Relaxed crystal structures

Rb4CoH6 (Im-3m), relaxed in r2SCAN:
{"group": "Im-3m", "cell": {"a": 8.094}, "sites": [["Rb", "8c", 0.25, 0.25, 0.25], ["Co", "2a", 0, 0, 0], ["H", "12e", 0.194, 0, 0]]}

Mg2CoH5 (I4mm), relaxed in r2SCAN:
{"group": "I4mm", "cell": {"a": 4.412, "c": 6.574}, "sites": [["Mg", "4b", 0, 0.5, 0.25], ["Co", "2a", 0, 0, 0.0087], ["H", "2a", 0, 0, 0.2416], ["H", "8c", 0.241, 0.241, -0.0132]]}

NaMgH3 (R-3c), relaxed in r2SCAN:
{"group": "R-3c", "cell": {"a": 5.379, "c": 13.209}, "sites": [["Na", "6a", 0, 0, 0.25], ["Mg", "6b", 0, 0, 0], ["H", "18e", 0.4251, 0, 0.25]]}

LiBeH3 (R-3c), relaxed in r2SCAN:
{"group": "R-3c", "cell": {"a": 4.439, "c": 10.922}, "sites": [["Li", "6a", 0, 0, 0.25], ["Be", "6b", 0, 0, 0], ["H", "18e", 0.4341, 0, 0.25]]}

LiBeH3 (P21), relaxed in r2SCAN:
{"group": "P2_1", "cell": {"a": 5.159, "b": 3.904, "c": 5.314, "beta": 127.72}, "sites": [["Li", "2a", 0.2815, 0.175, 0.5392], ["Be", "2a", 0.1494, 0.1027, -0.0022], ["H", "2a", 0.0971, 0.4718, -0.0216], ["H", "2a", 0.456, 1.0651, 0.2993], ["H", "2a", 0.1059, 0.9991, 0.7225]]}

LiMgBe2H7 (C2), relaxed in r2SCAN:
{"group": "C2", "cell": {"a": 6.049, "b": 7.665, "c": 4.143, "beta": 103.72}, "sites": [["Li", "2a", 0, 0.315, 0], ["Mg", "2a", 0, 0.7009, 0], ["Be", "4c", 0.2086, 0.0256, 0.4132], ["H", "2b", 0, 0.0732, 0.5], ["H", "4c", 0.3729, 0.011, 0.7203], ["H", "4c", 0.2489, 0.1725, 0.2196], ["H", "4c", 0.2073, 0.8681, 0.2311]]}

LiBeH3 (C2221), relaxed in r2SCAN:
{"group": "C222_1", "cell": {"a": 4.839, "b": 9.563, "c": 4.018}, "sites": [["Li", "4b", 0, 0.2427, 0.25], ["Be", "4b", 0, 0.5757, 0.25], ["H", "4a", 0.6585, 0, 0], ["H", "8c", 0.1957, 0.3402, 0.5826]]}

LiBeH3 (Cc), relaxed in r2SCAN:
{"group": "Cc", "cell": {"a": 4.302, "b": 8.89, "c": 4.382, "beta": 89.4}, "sites": [["Li", "4a", 0.675, 0.1235, 0.337], ["Be", "4a", 0.1595, 0.0749, -0.0181], ["H", "4a", 0.0084, 0.9665, 0.1906], ["H", "4a", 0.0249, 0.2137, 0.0601], ["H", "4a", 0.4822, 0.0674, -0.0195]]}

LiBe3H7 (C2), relaxed in r2SCAN:
{"group": "C2", "cell": {"a": 6.848, "b": 5.011, "c": 5.991, "beta": 117.92}, "sites": [["Li", "2b", 0.5, 0.58, 0.5], ["Be", "2a", 0, 0.3837, 0], ["Be", "4c", 0.3349, 0.0528, 0.2813], ["H", "2b", 0.5, 0.2027, 0.5], ["H", "4c", 0.1425, 0.2229, 0.2127], ["H", "4c", 0.3851, 1.069, 0.0768], ["H", "4c", 0.2804, 0.8088, 0.3415]]}

LiBeH3 (P21), relaxed in r2SCAN:
{"group": "P2_1", "cell": {"a": 4.427, "b": 3.83, "c": 5.348, "beta": 109.06}, "sites": [["Li", "2a", 0.2858, 0.245, 0.6433], ["Be", "2a", 0.0757, 0.1754, 0.1518], ["H", "2a", 0.1608, 0.4154, -0.0215], ["H", "2a", 0.3652, 1.0351, 0.3158], ["H", "2a", 0.9258, 0.3259, 0.321]]}

LiBeH3 (P-1), relaxed in r2SCAN:
{"group": "P-1", "cell": {"a": 4.943, "b": 4.084, "c": 5.127, "alpha": 93.63, "beta": 98.28, "gamma": 67.35}, "sites": [["Li", "2i", 0.2516, 0.1926, 0.6393], ["Be", "2i", 0.0645, 0.1101, 0.1701], ["H", "2i", -0.0228, 0.2266, 0.8948], ["H", "2i", 0.3524, 1.0614, 0.2765], ["H", "2i", 0.8591, 0.3009, 0.3446]]}

LiBeH3 (P-1), relaxed in r2SCAN:
{"group": "P-1", "cell": {"a": 4.397, "b": 5.28, "c": 4.582, "alpha": 85.71, "beta": 94.3, "gamma": 119.61}, "sites": [["Li", "2i", 0.6724, 0.2679, -0.1161], ["Be", "2i", 0.13, 0.1284, 0.3194], ["H", "2i", 0.8051, 0.8432, 0.3597], ["H", "2i", 0.0642, 0.3461, 0.1877], ["H", "2i", 0.3858, 0.0904, 0.1971]]}

LiBeH3 (P-1), relaxed in r2SCAN:
{"group": "P-1", "cell": {"a": 5.57, "b": 4.454, "c": 4.866, "alpha": 96.74, "beta": 57.37, "gamma": 99.99}, "sites": [["Li", "2i", 0.7545, 0.4579, 0.4768], ["Be", "2i", 0.1531, 0.1698, -0.0066], ["H", "2i", 0.8769, 0.1671, 0.0147], ["H", "2i", 0.1149, 0.3018, 0.2874], ["H", "2i", 0.3764, 0.297, 0.6977]]}
